Relaxed structures: amorphous SiO2/HfO2 with an oxide layer of 75% In and 25% Nb

Each slab has the added oxide between SiO2 below and HfO2 above. Learned potentials melted, quenched and relaxed it. DFT then relaxed only its middle, for up to 12 steps.

A slab (Hf24In6Nb2O110Si24), relaxed in r2SCAN:
166
Lattice="10.5 0 0 0 10.5 0 0 0 29" pbc="T T F"
O 9.397 2.346 5.146
O 0.727 4.237 5.179
O 8.346 4.826 5.153
Si 9.644 3.925 5.548
O 1.41 1.772 5.616
O 10.32 10.194 5.637
O 3.377 3.662 5.823
O 6.551 6.678 5.76
Si 10.37 1.303 5.932
Si 1.814 3.294 6.026
O 2.364 9.515 6.141
Si 7.235 5.285 6.269
O 6.019 4.172 6.415
O 4.699 8.564 6.365
Si 0.819 9.331 6.592
O 4.219 6.012 6.684
Si 4.443 4.417 6.807
Si 5.361 7.169 6.752
O 0.429 7.787 6.92
O 9.6 4.135 7.135
Si 3.451 9.07 7.269
O 9.992 1.498 7.513
O 1.483 3.366 7.624
O 7.773 5.666 7.779
O 2.749 7.837 8.107
O 0.869 9.965 8.092
O 4.112 3.984 8.332
Si 0.24 4.218 8.253
Si 1.226 7.245 8.269
O 5.928 7.349 8.279
O 4.053 10.207 8.272
O 0.948 5.666 8.365
Si 10.428 0.563 8.767
Si 7.28 6.741 8.897
O 8.908 0.015 9.178
O 8.279 7.986 9.155
O 10.371 3.646 9.7
O 0.876 7.938 9.713
O 6.316 9.678 9.664
Si 7.913 9.427 9.821
Si 4.721 10.02 9.768
Si 4.019 4.064 9.947
O 0.733 0.694 10.134
O 6.99 6.094 10.338
O 3.555 9.096 10.441
O 3.38 5.471 10.486
O 4.742 0.934 10.572
O 3.078 2.89 10.574
O 5.51 3.936 10.592
Hf 1.656 9.513 10.793
O 8.112 3.825 10.877
Si 9.686 4.052 11.099
Si 6.794 4.722 11.178
O 10.036 5.62 11.421
O 8.226 9.386 11.431
Si 3.542 1.609 11.468
O 2.476 0.526 11.943
Si 3.288 5.992 12.022
O 0.102 8.41 12.162
O 10.166 3.053 12.298
O 4.396 7.111 12.306
O 1.817 6.599 12.36
Si 0.214 6.705 12.432
Si 9.325 9.415 12.597
O 5.516 9.529 12.622
O 9.991 0.391 12.726
O 4.381 2.149 12.788
O 6.689 4.98 12.759
O 3.502 4.729 13.022
In 5.992 0.904 13.18
Si 9.511 1.87 13.198
O 7.883 1.97 13.226
Si 4.915 8.231 13.364
O 9.946 6.47 13.838
O 8.773 8.888 13.988
In 7.743 5.921 14.187
O 6.178 7.569 14.216
Nb 4.071 3.564 14.393
O 3.729 8.642 14.37
O 9.845 2.103 14.809
O 5.698 2.72 14.857
O 6.813 0.356 15.025
O 2.584 2.639 14.962
Hf 7.612 2.361 15.418
Hf 7.155 8.943 15.449
O 7.917 4.339 15.636
O 4.327 4.904 15.704
In 9.998 7.844 15.67
O 8.127 7.019 15.902
Hf 1 2.334 16.164
In 2.883 8.703 16.163
O 1.322 7.349 16.314
O 1.343 10.443 16.421
O 8.818 9.513 16.513
O 0.826 4.196 16.647
O 5.881 8.88 16.966
O 7.84 1.894 17.271
O 3.718 10.215 17.4
In 8.243 5.308 17.504
Hf 4.786 5.344 17.582
O 3.332 7.005 17.698
O 2.377 2.013 17.773
O 10.322 1.609 17.87
Hf 1.4 5.671 17.884
O 6.486 6.356 17.944
O 9.978 6.401 17.905
O 5.758 3.708 18.018
Si 5.178 9.89 18.023
Hf 8.592 0.13 18.153
Nb 1.533 0.222 18.296
O 6.273 0.513 18.394
O 3.19 4.622 18.546
O 10.39 9.741 18.761
O 8.354 3.837 19.028
Hf 6.579 2.385 19.196
O 7.969 8.99 19.173
O 0.959 4.099 19.39
O 4.981 8.987 19.379
O 2.31 9.489 19.419
Hf 9.977 2.819 19.549
Hf 2.867 2.9 19.519
In 9.886 7.829 19.506
Hf 6.616 7.582 19.55
Hf 3.242 7.772 19.599
O 1.402 6.806 19.793
O 8.382 1.355 19.946
O 4.67 1.97 19.914
O 1.323 1.484 20.009
O 4.815 6.503 20.043
O 8.26 6.549 20.092
O 3.042 2.591 21.647
O 6.542 2.593 21.648
O 10.036 2.595 21.65
O 3.041 7.843 21.659
O 6.542 7.845 21.661
O 10.034 7.847 21.662
O 3.043 0.064 21.845
O 6.544 0.065 21.848
O 10.042 0.067 21.848
O 3.044 5.318 21.851
O 6.545 5.318 21.853
O 10.044 5.32 21.855
Hf 1.293 1.181 22.131
Hf 4.795 1.179 22.131
Hf 8.292 1.183 22.133
Hf 1.293 6.433 22.145
Hf 4.795 6.431 22.144
Hf 8.293 6.436 22.148
Hf 3.044 3.842 23.233
Hf 6.544 3.842 23.236
Hf 10.043 3.844 23.237
Hf 3.043 9.098 23.24
Hf 6.543 9.098 23.242
Hf 10.042 9.1 23.243
O 1.292 2.55 23.601
O 4.793 2.549 23.603
O 8.291 2.55 23.608
O 1.29 7.803 23.615
O 4.792 7.802 23.616
O 8.29 7.804 23.623
O 1.297 4.99 23.668
O 4.793 4.989 23.666
O 8.295 4.991 23.669
O 1.294 10.245 23.662
O 4.792 10.245 23.663
O 8.293 10.247 23.665

A slab (Hf24In6Nb2O110Si24), relaxed in r2SCAN:
166
Lattice="10.5 0 0 0 10.5 0 0 0 29" pbc="T T F"
O 9.19 0.723 5.139
O 6.332 1.3 5.118
O 3.861 0.31 5.282
O 1.359 10.039 5.365
O 3.289 8.157 5.545
O 3.444 5.372 5.698
Si 7.74 1.018 5.893
Si 2.856 9.693 5.928
Si 10.483 0.13 6.01
Si 4.929 1.329 5.972
O 4.402 2.863 6.052
Si 3.821 6.833 6.324
O 5.456 6.79 6.342
Si 3.469 4.04 6.647
O 7.414 4.981 6.611
O 1.947 3.514 6.697
O 8.003 7.577 6.707
O 7.447 10.14 6.674
O 9.841 3.925 6.846
O 0.426 1.409 6.88
O 7.867 2.301 6.879
O 9.927 9.384 6.883
Si 6.879 6.454 7.036
Si 0.567 2.962 7.272
Si 8.284 3.799 7.307
Si 8.409 9.022 7.312
O 5.157 0.792 7.506
O 3.045 9.826 7.558
O 3.082 6.84 7.803
O 3.98 4.497 8.153
O 5.314 8.679 8.326
Si 4.472 10.071 8.331
O 6.716 6.516 8.655
O 0.556 2.949 8.89
O 8.104 3.951 8.899
O 8.279 9.181 8.904
Si 3.462 5.822 8.985
Si 5.775 7.564 9.448
O 5.768 2.478 9.724
O 4.402 0.132 9.843
O 2.222 5.413 9.907
O 4.495 6.693 9.904
O 3.006 2.26 10.113
Si 7.005 3.516 10.132
Si 1.395 2.449 10.198
Si 4.536 1.659 10.432
Si 8.291 8.684 10.431
O 0.585 1.111 10.672
O 6.65 8.296 10.675
O 6.185 4.72 10.88
O 9.181 7.502 10.998
O 8.737 10.106 11.085
O 8.016 2.811 11.157
O 1.119 3.62 11.381
Si 2.131 5.053 11.503
Si 10.131 0.203 11.611
O 3.629 4.592 11.941
O 4.896 1.57 12.005
Si 5.227 5.023 12.214
In 9.553 3.384 12.25
O 1.358 6.156 12.316
O 0.43 9.534 12.366
O 5.199 6.572 12.546
O 9.594 1.294 12.74
In 10.248 7.393 12.774
In 6.106 8.248 13.07
O 7.095 0.337 13.26
Si 5.447 0.747 13.315
O 4.787 9.788 13.301
O 5.842 4.176 13.44
O 9.669 4.962 13.443
O 8.118 7.7 13.838
Si 8.407 1.047 13.909
O 1.561 1.679 14.052
O 8.068 2.571 14.278
In 1.056 10.255 14.295
O 5.333 1.677 14.643
O 0.754 8.216 14.562
O 9.217 0.166 14.99
Hf 6.366 3.297 15.131
Si 9.703 4.87 15.056
O 5.863 7.73 15.139
O 2.82 6.801 15.302
O 0.247 5.979 15.506
O 8.212 5.338 15.589
Si 1.302 7.161 15.693
Nb 7.69 7.202 15.7
In 1.359 2.336 15.949
O 9.976 3.509 15.857
O 5.547 4.874 16.121
Hf 4.511 6.625 16.227
O 1.213 0.084 16.383
O 2.183 4.164 16.464
O 8.989 8.183 16.469
Hf 9.33 10.163 17.028
O 7.055 2.926 17.209
O 1.24 7.679 17.249
O 6.608 7.289 17.421
O 3.953 8.08 17.636
O 3.907 0.173 17.712
O 7.453 10.243 17.697
O 9.222 1.525 17.779
Hf 9.231 3.68 17.911
O 3.946 5.516 17.893
O 0.821 2.678 18.041
O 3.98 3.01 17.967
In 5.61 9.437 18.049
Hf 2.215 9.587 17.985
Hf 5.708 4.194 18.235
Nb 2.212 4.185 18.325
O 0.136 5.175 18.343
O 7.798 5.049 18.499
O 0.164 9.766 18.491
Hf 0.533 6.977 19.206
Hf 7.496 1.337 19.324
Hf 3.976 1.536 19.342
Hf 7.298 6.78 19.374
Hf 3.947 6.877 19.421
O 2.149 0.5 19.462
Hf 0.161 1.175 19.486
O 5.705 0.42 19.573
O 2.193 5.737 19.579
O 9.162 7.561 19.634
O 5.606 5.633 19.711
O 2.223 8.248 19.713
O 5.833 2.898 19.785
O 9.155 2.935 19.787
O 5.681 8.158 19.792
O 2.412 3.058 19.889
O 8.972 0.302 20.073
O 0.44 1.79 21.471
O 3.937 1.79 21.473
O 7.439 1.79 21.472
O 0.441 7.041 21.476
O 3.938 7.04 21.476
O 7.436 7.042 21.476
O 0.438 4.311 21.664
O 3.938 4.312 21.669
O 7.439 4.312 21.667
O 0.438 9.561 21.667
O 3.941 9.564 21.665
O 7.437 9.562 21.67
Hf 2.188 3.194 21.957
Hf 5.688 3.195 21.957
Hf 9.188 3.194 21.956
Hf 2.189 8.444 21.96
Hf 5.687 8.443 21.962
Hf 9.188 8.444 21.961
Hf 0.439 0.529 23.053
Hf 3.94 0.529 23.054
Hf 7.439 0.527 23.055
Hf 0.439 5.777 23.055
Hf 3.938 5.778 23.058
Hf 7.438 5.778 23.055
O 2.187 1.818 23.429
O 5.689 1.812 23.424
O 9.188 1.814 23.425
O 2.188 7.068 23.432
O 5.685 7.063 23.432
O 9.188 7.065 23.43
O 2.186 4.626 23.483
O 5.689 4.623 23.486
O 9.189 4.625 23.484
O 2.19 9.878 23.482
O 5.688 9.872 23.491
O 9.189 9.874 23.487

A slab (Hf24In6Nb2O110Si24), relaxed in r2SCAN:
166
Lattice="10.5 0 0 0 10.5 0 0 0 29" pbc="T T F"
O 3.067 4.83 5.205
O 5.625 4.54 5.325
O 4.667 7.1 5.273
O 2.52 8.545 5.4
O 5.421 1.825 5.585
O 1.335 2.779 5.614
Si 4.436 5.567 5.719
O 0.04 7.7 5.734
O 4.965 9.688 5.717
O 0.708 10.421 5.657
O 9.241 5.176 5.845
Si 4.02 8.399 6.009
O 3.071 0.876 6.106
O 7.597 3.036 6.084
Si 1.106 8.886 6.117
Si 1.522 1.25 6.22
Si 5.995 3.208 6.189
Si 2.011 4.146 6.247
Si 4.64 0.647 6.351
Si 10.241 6.297 6.512
O 1.077 5.396 6.701
Si 8.636 4.002 6.814
O 4.352 5.691 7.339
O 9.753 3.099 7.555
O 2.792 3.655 7.6
O 3.855 8.33 7.639
O 5.402 3.393 7.714
O 1.316 8.785 7.744
O 1.115 1.322 7.765
O 5.012 0.699 7.935
O 9.558 6.74 7.932
O 7.817 4.798 7.971
Si 4.153 4.334 8.198
Si 10.461 2.067 8.573
Si 2.661 8.774 8.661
Si 8.626 5.834 8.9
O 9.346 1.052 9.083
O 3.16 10.143 9.358
Si 4.643 0.304 9.471
O 7.652 6.774 9.747
O 8.5 9.276 9.69
O 0.57 2.852 9.825
O 4.098 4.666 9.762
O 9.51 4.962 9.934
O 2.023 7.92 9.919
O 5.654 9.718 10.166
Si 9.353 0.007 10.281
O 4.616 1.58 10.489
O 1.587 5.199 10.476
Si 0.283 4.247 10.585
Si 8.357 7.948 10.587
O 0.35 9.944 10.67
Si 0.817 8.378 10.924
Si 3.054 4.729 11.018
O 9.901 7.542 10.971
O 2.805 3.162 11.439
O 8.683 0.65 11.584
Si 5.993 9.224 11.684
O 7.329 8.306 11.775
Si 3.784 1.947 11.855
O 0.021 3.926 12.139
O 3.567 5.662 12.206
O 3.157 0.531 12.384
O 1.434 8.366 12.418
O 4.754 8.583 12.468
O 6.364 0.12 12.593
Si 7.921 0.642 13.013
O 4.488 2.52 13.231
O 0.503 1.566 13.378
Si 0.562 3.147 13.44
In 2.989 7.2 13.35
In 1.452 10.262 13.413
O 7.913 2.175 13.567
In 4.564 10.185 13.92
O 1.972 3.755 14.041
O 8.548 10.108 14.043
O 3.014 8.91 14.531
O 9.983 3.701 14.606
Si 8.457 3.013 14.866
Nb 3.546 2.725 14.985
O 3.278 0.974 15.108
O 7.472 4.222 15.203
O 1.866 6.608 15.204
O 5.967 9.424 15.191
O 0.623 9.615 15.182
In 1.053 4.829 15.916
O 5.695 6.725 15.854
In 9.37 10.395 15.872
O 8.766 1.91 16.019
O 5.04 3.045 16.084
Hf 1.922 8.488 16.312
O 2.257 3.128 16.45
Hf 6.103 4.92 16.494
Nb 5.657 8.493 16.71
O 3.736 7.838 17.178
O 4.912 10.312 17.367
O 0.328 8.184 17.524
O 7.424 8.448 17.467
O 2.268 10.17 17.525
O 0.017 5.49 17.572
O 10.347 0.406 17.762
O 7.393 0.516 17.802
O 0.074 2.944 17.809
O 7.165 3.156 17.756
O 4.263 5.074 17.831
O 7.36 5.711 17.803
Hf 1.7 1.72 17.975
Hf 5.686 1.703 18.016
In 9.065 7.023 18.062
Hf 8.875 1.917 18.24
O 3.709 1.907 18.43
Hf 3.871 6.903 19.027
O 5.284 8.466 19.128
Hf 3.76 10.027 19.112
Hf 0.549 9.439 19.22
Hf 0.185 4.406 19.31
Hf 7.379 9.659 19.345
Hf 7.218 4.484 19.426
O 1.845 3.178 19.481
Hf 3.746 3.915 19.462
O 2.428 8.432 19.464
O 9.143 8.622 19.471
O 5.607 3.146 19.61
O 8.938 3.342 19.665
O 2.328 5.691 19.735
O 1.879 0.52 19.792
O 5.614 0.497 19.78
O 9.066 5.803 19.829
O 8.837 0.628 19.854
O 5.439 5.793 19.901
O 0.292 4.588 21.463
O 3.789 4.587 21.464
O 7.289 4.588 21.462
O 0.291 9.838 21.461
O 3.789 9.837 21.462
O 7.291 9.838 21.459
O 0.292 1.865 21.655
O 3.791 1.865 21.656
O 7.29 1.864 21.655
O 0.292 7.115 21.656
O 3.791 7.113 21.659
O 7.292 7.114 21.655
Hf 2.04 0.752 21.946
Hf 5.54 0.751 21.945
Hf 9.041 0.752 21.944
Hf 2.04 6.001 21.948
Hf 5.541 6 21.947
Hf 9.041 6.001 21.947
Hf 0.292 3.337 23.045
Hf 3.791 3.336 23.047
Hf 7.291 3.336 23.046
Hf 0.291 8.588 23.046
Hf 3.792 8.587 23.046
Hf 7.292 8.587 23.043
O 2.038 4.631 23.422
O 5.54 4.632 23.422
O 9.041 4.63 23.419
O 2.039 9.882 23.419
O 5.542 9.882 23.419
O 9.039 9.881 23.416
O 2.042 2.189 23.47
O 5.541 2.191 23.47
O 9.04 2.189 23.469
O 2.041 7.44 23.471
O 5.543 7.442 23.469
O 9.041 7.44 23.471

A slab (Hf24In6Nb2O110Si24), relaxed in r2SCAN:
166
Lattice="10.5 0 0 0 10.5 0 0 0 29" pbc="T T F"
O 4.816 9.271 5.137
O 5.303 1.534 5.263
O 7.318 10.379 5.348
O 2.946 6.941 5.36
O 1.127 8.597 5.451
O 5.71 4.229 5.564
Si 5.718 0.02 5.71
O 1.994 0.681 5.78
O 5.503 6.865 5.845
O 0.053 6.23 5.927
Si 4.252 7.87 5.853
Si 1.434 7.113 6.046
Si 5.011 2.874 6.145
O 3.381 3.003 6.111
O 7.854 5.862 6.062
O 9.991 10.393 6.054
O 0.699 2.908 6.22
O 8.59 2.023 6.338
Si 1.025 9.971 6.279
Si 8.499 0.38 6.36
Si 6.28 5.552 6.351
Si 2.096 2.129 6.536
Si 9.253 5.872 6.895
Si 9.8 2.844 7.067
O 5.594 0.103 7.333
O 3.852 8.416 7.319
O 9.397 4.352 7.434
O 5.571 2.79 7.689
O 1.685 7.072 7.665
O 1.512 9.627 7.809
O 8.112 10.235 7.803
O 6.005 5.307 7.952
O 2.183 1.842 8.141
O 9.069 6.907 8.158
Si 2.499 8.381 8.201
O 10.091 1.973 8.404
Si 6.66 10.375 8.515
Si 5.738 3.947 8.828
Si 0.951 1.89 9.242
O 7.041 8.743 9.211
Si 8.312 7.673 9.437
O 7.168 3.815 9.618
O 6.421 0.934 9.681
O 2.9 8.32 9.727
O 4.574 4.092 9.93
O 0.673 0.641 10.244
O 0.83 3.247 10.181
O 7.781 6.38 10.274
O 9.577 8.218 10.354
Si 7.56 4.886 10.769
O 8.456 0.222 11.057
Si 6.937 0.83 11.248
O 3.762 6.222 11.171
Si 2.963 7.637 11.195
Si 10.012 0.457 11.393
Si 4.623 4.858 11.392
Si 10.436 3.429 11.514
O 8.957 4.252 11.508
O 1.404 7.52 11.657
O 6.251 5.021 11.755
Si 10.377 8.117 11.793
O 5.84 10.343 11.883
O 9.995 1.956 12.138
O 7.004 2.194 12.064
O 3.831 8.615 12.101
O 0.006 9.709 12.294
O 3.961 4.016 12.575
O 0.889 4.062 12.629
O 9.561 7.259 12.856
Si 4.887 9.527 12.907
In 8.102 3.114 13.514
O 3.905 0.057 13.726
O 5.922 8.681 13.788
Si 0.778 3.838 14.243
In 4.483 3.923 14.488
O 9.729 4.375 14.55
O 6.525 3.608 14.733
In 9.438 6.563 14.739
O 0.973 2.323 14.789
O 2.024 4.688 14.866
O 8.331 1.635 15.015
O 3.531 7.626 15.065
Hf 3.277 0.474 15.497
In 10.129 0.978 15.633
O 0.782 6.989 15.582
In 6.467 8.306 15.642
O 4.348 2.155 15.659
Nb 2.52 6.41 15.775
O 7.767 6.73 15.818
In 6.472 1.913 15.997
O 4.279 5.157 16.146
O 1.305 10.329 16.072
O 4.777 9.925 16.22
O 8.082 9.723 16.266
O 6.464 3.365 17.679
O 6.493 0.738 17.838
O 9.773 0.734 17.782
O 9.872 3.42 17.833
O 2.462 6.131 17.773
O 3.003 0.759 17.863
O 6.375 8.634 17.872
O 2.905 8.733 17.933
O 2.797 3.585 17.991
Hf 4.705 4.581 18.024
O 6.404 5.836 18.027
O 9.853 5.906 17.966
O 9.918 8.769 17.958
Nb 8.205 9.767 18.084
Hf 1.198 9.852 18.132
Hf 8.15 4.689 18.215
Hf 4.639 9.838 18.246
Hf 1.033 4.571 18.337
Hf 6.416 2.015 19.423
Hf 9.842 2.01 19.391
Hf 2.901 2.079 19.393
Hf 6.351 7.229 19.435
Hf 2.858 7.286 19.434
Hf 9.897 7.288 19.43
O 4.705 3.105 19.533
O 8.113 3.185 19.637
O 8.106 8.371 19.562
O 1.068 3.116 19.743
O 4.486 5.817 19.735
O 1.139 8.37 19.675
O 4.641 8.352 19.701
O 1.111 0.608 19.764
O 8.155 0.578 19.803
O 4.692 0.614 19.871
O 1.119 5.832 19.919
O 8.144 5.852 19.892
O 2.876 1.733 21.525
O 6.371 1.73 21.526
O 9.876 1.729 21.531
O 2.878 6.983 21.532
O 6.373 6.979 21.535
O 9.873 6.979 21.535
O 2.87 4.456 21.727
O 6.372 4.455 21.726
O 9.876 4.452 21.726
O 2.872 9.708 21.73
O 6.374 9.702 21.725
O 9.873 9.703 21.722
Hf 1.122 0.319 22.012
Hf 4.624 0.317 22.013
Hf 8.123 0.318 22.012
Hf 1.123 5.568 22.019
Hf 4.622 5.57 22.02
Hf 8.125 5.569 22.017
Hf 2.872 2.98 23.112
Hf 6.371 2.982 23.11
Hf 9.873 2.983 23.113
Hf 2.873 8.233 23.116
Hf 6.374 8.231 23.117
Hf 9.873 8.235 23.114
O 1.13 1.687 23.485
O 4.625 1.687 23.484
O 8.116 1.69 23.482
O 1.121 4.127 23.545
O 4.619 4.127 23.541
O 8.124 4.129 23.537
O 1.129 6.94 23.489
O 4.623 6.936 23.494
O 8.125 6.939 23.49
O 1.119 9.38 23.539
O 4.624 9.377 23.538
O 8.124 9.381 23.538

A slab (Hf24In6Nb2O110Si24), relaxed in r2SCAN:
166
Lattice="10.5 0 0 0 10.5 0 0 0 29" pbc="T T F"
O 3.835 1.949 5.163
O 5.42 7.312 5.161
O 4.566 9.791 5.245
O 7.179 9.641 5.323
O 4.214 4.76 5.41
O 2.009 0.063 5.596
O 2.869 7.014 5.7
O 0.617 8.298 5.653
Si 5.799 8.831 5.728
O 9.753 10.49 5.654
Si 3.579 0.453 5.806
O 0.619 5.64 5.789
Si 4.319 6.324 5.905
O 7.817 1.751 6.012
Si 3.627 3.347 6.008
Si 8.202 0.136 6.135
O 2.006 3.444 6.186
Si 1.352 7.005 6.249
Si 0.658 9.84 6.151
O 9.778 3.491 6.297
Si 0.667 4.243 6.619
Si 8.435 2.931 6.997
O 5.976 8.555 7.321
O 3.978 0.544 7.384
O 4.425 3.103 7.404
O 7.401 4.099 7.52
O 4.625 6.351 7.508
O 8.092 10.269 7.729
O 0.725 9.852 7.76
O 1.272 7.04 7.882
Si 4.677 1.736 8.243
O 0.771 4.534 8.217
Si 5.634 7.336 8.334
O 8.822 2.155 8.363
O 6.238 1.427 8.567
Si 7.788 0.97 8.778
O 6.863 6.361 8.783
Si 0.605 5.978 8.91
Si 6.993 4.747 8.998
O 9.597 6.552 9.304
Si 1.246 9.662 9.255
O 2.681 8.965 9.517
O 3.812 1.855 9.586
O 5.083 8.066 9.674
O 5.602 4.263 9.764
O 1.318 0.599 9.967
O 8.137 4.272 10.046
O 0.074 8.874 10.04
O 8.171 0.514 10.259
O 1.142 6.359 10.43
Si 10.296 7.388 10.547
Si 3.935 8.812 10.546
Si 3.959 1.425 11.126
O 4.368 10.318 11.116
Si 5.282 4.163 11.387
Si 1.184 0.823 11.562
Si 8.757 1.077 11.666
O 10.3 1.631 11.725
Si 8.082 3.984 11.661
O 4.916 2.59 11.755
O 3.589 7.846 11.794
O 4.149 5.217 11.851
O 2.569 1.567 11.986
O 7.908 2.394 12.019
O 9.812 7.519 12.074
O 6.649 4.584 12.16
O 9.378 4.578 12.315
O 1.093 9.965 12.456
Si 3.588 6.488 12.723
O 8.667 10.312 12.666
In 0.174 5.757 13.189
O 2.136 6.165 13.32
Hf 10.095 9.143 13.451
O 4.548 6.853 14.011
O 10.349 7.427 14.569
O 4.898 9.82 14.686
O 1.689 2.172 14.999
In 2.903 0.158 15.12
O 5.29 4.179 15.136
O 10.415 4.612 15.05
O 8.877 9.867 15.15
O 0.832 10.063 15.081
In 6.819 10.311 15.36
Hf 4.841 7.92 15.597
O 6.959 1.772 15.917
Nb 0.72 3.243 16.041
Si 10.098 10.48 16.043
In 0.71 6.545 16.145
O 3.072 8.749 16.129
O 3.964 1.643 16.184
O 6.72 8.425 16.242
O 9.909 1.568 16.314
Nb 5.434 2.916 16.272
O 1.95 4.906 16.437
O 9.942 9.736 17.483
O 4.43 7.045 17.578
O 9.675 3.671 17.72
O 9.618 6.732 17.677
O 1.638 2.859 17.808
O 6.897 3.582 17.788
In 8.311 1.824 17.863
O 4.319 3.412 17.914
O 1.729 7.119 17.945
O 7.338 10.401 17.943
Hf 8.21 8.515 18.043
O 1.902 10.437 17.996
O 4.455 10.353 17.989
In 3.122 5.265 18.09
O 7.141 6.744 18.089
Hf 3.123 8.717 18.241
Hf 3.206 1.545 18.291
Hf 8.379 5.139 18.352
O 9.856 1.526 19.326
Hf 0.472 3.32 19.444
Hf 0.428 10.306 19.41
Hf 5.85 10.426 19.448
Hf 5.696 3.431 19.536
Hf 0.403 6.897 19.494
Hf 5.661 6.914 19.46
O 4.59 5.225 19.639
O 9.716 8.57 19.6
O 4.595 1.659 19.743
O 4.556 8.581 19.716
O 7.081 1.725 19.848
O 1.783 5.05 19.785
O 9.768 5.157 19.789
O 7.087 8.643 19.818
O 1.802 8.641 19.923
O 1.852 1.651 19.959
O 7.115 5.02 19.963
O 0.697 3.368 21.574
O 5.943 3.384 21.573
O 0.701 6.871 21.575
O 5.946 6.874 21.573
O 0.694 10.377 21.569
O 5.945 10.371 21.566
O 3.222 3.378 21.772
O 8.471 3.377 21.768
O 3.225 6.875 21.769
O 8.476 6.872 21.762
O 3.222 10.376 21.761
O 8.468 10.373 21.772
Hf 2.106 1.625 22.055
Hf 7.359 1.626 22.054
Hf 2.109 5.126 22.06
Hf 7.355 5.126 22.058
Hf 2.109 8.626 22.052
Hf 7.358 8.621 22.054
Hf 4.692 10.375 23.149
Hf 4.693 3.377 23.159
Hf 9.943 3.373 23.156
Hf 4.694 6.876 23.158
Hf 9.942 6.871 23.156
Hf 9.945 10.372 23.154
O 0.736 1.621 23.528
O 5.985 1.627 23.521
O 0.736 5.121 23.53
O 5.987 5.128 23.533
O 0.736 8.628 23.522
O 5.986 8.626 23.525
O 3.545 1.624 23.58
O 8.796 1.626 23.582
O 3.545 5.129 23.59
O 8.795 5.126 23.584
O 3.546 8.629 23.579
O 8.796 8.618 23.582
